Relaxed surfaces of MgHfO3 (R-3)

Miller indices refer to the conventional cell with roughly a = 5.3 Å, c = 14.2 Å. A slab's termination, or an adsorbate's site, needn't be the most stable one. Unless it was free, the lattice is the bulk crystal's, which may come from another functional.

A (0001) slab (4 Hf, 4 Mg and 12 O atoms), relaxed in RPBE:
20
Lattice="5.3903 0 0 -2.6952 4.6682 0 0 0 23.991" pbc="T T F"
Mg 0 0 8.15
O 1.902 0.077 8.42
O 4.372 1.609 8.42
O 1.811 2.982 8.42
Hf 0 3.112 9.306
Hf 2.695 1.556 9.778
O 0.855 1.695 10.739
O -1.654 3.08 10.739
O 0.8 4.561 10.739
Mg 0 0 11.69
Mg 0 3.112 12.301
O 1.654 0.032 13.252
O 4.535 1.417 13.252
O 1.896 3.219 13.252
Hf 2.695 1.556 14.213
Hf 0 0 14.685
O 3.579 0.13 15.571
O 1.018 1.503 15.571
O 3.488 3.035 15.571
Mg 0 3.112 15.841

A (0001) slab with H added as an adsorbate (1 H, 4 Hf, 4 Mg and 12 O atoms, net moment 1 μB), relaxed in RPBE with the first 11 atoms held:
21
Lattice="5.3903 0 0 -2.6952 4.6682 0 0 0 23.991" pbc="T T F"
Mg 0 0 6.9
O 1.902 0.077 7.17
O 4.372 1.609 7.17
O 1.811 2.982 7.17
Hf 0 3.112 8.056
Hf 2.695 1.556 8.528
O 0.855 1.695 9.489
O -1.654 3.08 9.489
O 0.8 4.561 9.489
Mg 0 0 10.44
Mg 0 3.112 11.051
O 1.654 0.032 12.002
O 4.536 1.417 12.002
O 1.896 3.219 12.002
Hf 2.695 1.556 12.964
Hf 0 0 13.437
O 3.58 0.13 14.322
O 1.018 1.503 14.322
O 3.488 3.035 14.322
Mg 0 3.112 14.591
H 2.718 1.551 17.916

A (0001) slab with H added as an adsorbate (1 H, 4 Hf, 4 Mg and 12 O atoms, net moment 0.9 μB), relaxed in RPBE with the first 11 atoms held:
21
Lattice="5.3903 0 0 -2.6952 4.6682 0 0 0 23.991" pbc="T T F"
Mg 0 0 6.9
O 1.902 0.077 7.17
O 4.372 1.609 7.17
O 1.811 2.982 7.17
Hf 0 3.112 8.056
Hf 2.695 1.556 8.528
O 0.855 1.695 9.489
O -1.654 3.08 9.489
O 0.8 4.561 9.489
Mg 0 0 10.44
Mg 0 3.112 11.051
O -0.756 1.504 12.071
O 1.809 3.199 12.105
O -0.97 4.527 12.211
Hf 2.691 1.523 13.107
Hf 2.649 4.652 13.507
Mg -0.073 3.066 13.905
O 0.962 1.483 14.363
O 3.433 2.955 14.382
O 3.497 0.036 14.717
H 3.359 0.227 15.668
